Relaxed point defects in Ti2Ge3Si (C2221)

Each is one defect in a periodic cell, named by the atoms that it adds and removes. Nearby atoms may have rearranged, and its site needn't be the most stable one. Unless it was free, the lattice is the bulk crystal's, which may come from another functional.

One interstitial Ar atom (ArGe36Si12Ti24), relaxed in r2SCAN with the lattice free:
73
Lattice="0.0148 -8.6632 -0.0005 -7.5425 -4.3187 0.0139 -15.0372 -17.3015 -17.4982" pbc="T T T"
Ge -21.27 -24.46 -17.468
Ge -16.225 -24.485 -17.468
Ti -16.284 -21.608 -17.451
Ge -18.749 -20.152 -17.478
Ge -21.249 -27.369 -17.411
Ti -18.789 -25.938 -17.433
Ge -18.743 -23.059 -17.413
Ti -21.317 -21.59 -17.429
Ge -16.243 -18.704 -17.406
Si -20.022 -26.651 -15.271
Ge -17.518 -25.232 -15.273
Ti -20.046 -23.758 -15.27
Ti -14.988 -23.777 -15.281
Si -17.529 -22.31 -15.284
Ge -20.035 -20.878 -15.288
Ge -15.003 -20.905 -15.289
Ti -17.534 -19.438 -15.278
Si -14.998 -18.005 -15.279
Ge -16.304 -23.087 -13.173
Ti -18.795 -21.634 -13.128
Ti -13.727 -21.601 -13.147
Ge -11.3 -20.156 -13.102
Ge -16.266 -20.088 -13.112
Ge -13.775 -18.693 -13.107
Ti -16.227 -17.267 -13.135
Ge -13.76 -15.826 -13.083
Ge -11.295 -14.441 -13.138
Si -9.777 -16.875 -11.175
Ge -10.068 -13.434 -11.1
Ge -14.972 -22.327 -11.006
Si -12.562 -20.793 -10.958
Si -14.961 -16.536 -10.954
Ti -15.047 -19.365 -10.9
Ti -9.998 -19.426 -10.95
Ge -12.478 -17.943 -10.865
Ti -12.52 -15.039 -10.878
Ge -10.117 -15.384 -9.448
Ti -11.365 -12.93 -8.862
Ge -8.564 -11.396 -8.924
Ge -13.794 -20.096 -8.753
Ti -8.729 -17.396 -8.689
Ti -13.809 -17.303 -8.683
Ge -13.882 -14.049 -8.722
Ge -11.2 -18.785 -8.62
Ge -8.658 -13.814 -8.416
Si -12.084 -15.499 -8.237
Ti -10.03 -15.224 -6.562
Ge -12.382 -13.514 -6.454
Ti -12.635 -10.744 -6.469
Ti -7.441 -10.685 -6.491
Si -10.061 -9.18 -6.534
Ge -7.531 -7.839 -6.502
Si -7.401 -13.905 -6.362
Ge -12.632 -16.726 -6.329
Ar -9.703 -12.02 -6.246
Ge -11.216 -14.408 -4.314
Ge -8.758 -9.965 -4.293
Ti -6.245 -8.636 -4.301
Ge -8.819 -7.209 -4.267
Ti -3.692 -4.344 -4.293
Ti -8.674 -12.985 -4.193
Ge -6.303 -11.469 -4.247
Ge -6.263 -5.733 -4.203
Ge -3.955 -7.129 -4.105
Si -7.499 -12.218 -2.08
Ti -4.983 -10.756 -2.127
Ge -7.497 -9.322 -2.1
Ge -2.474 -9.316 -2.097
Si -5.049 -7.963 -2.069
Ti -7.555 -6.424 -2.092
Ti -2.47 -6.435 -2.116
Ge -4.977 -4.949 -2.078
Si -2.49 -3.563 -2.11
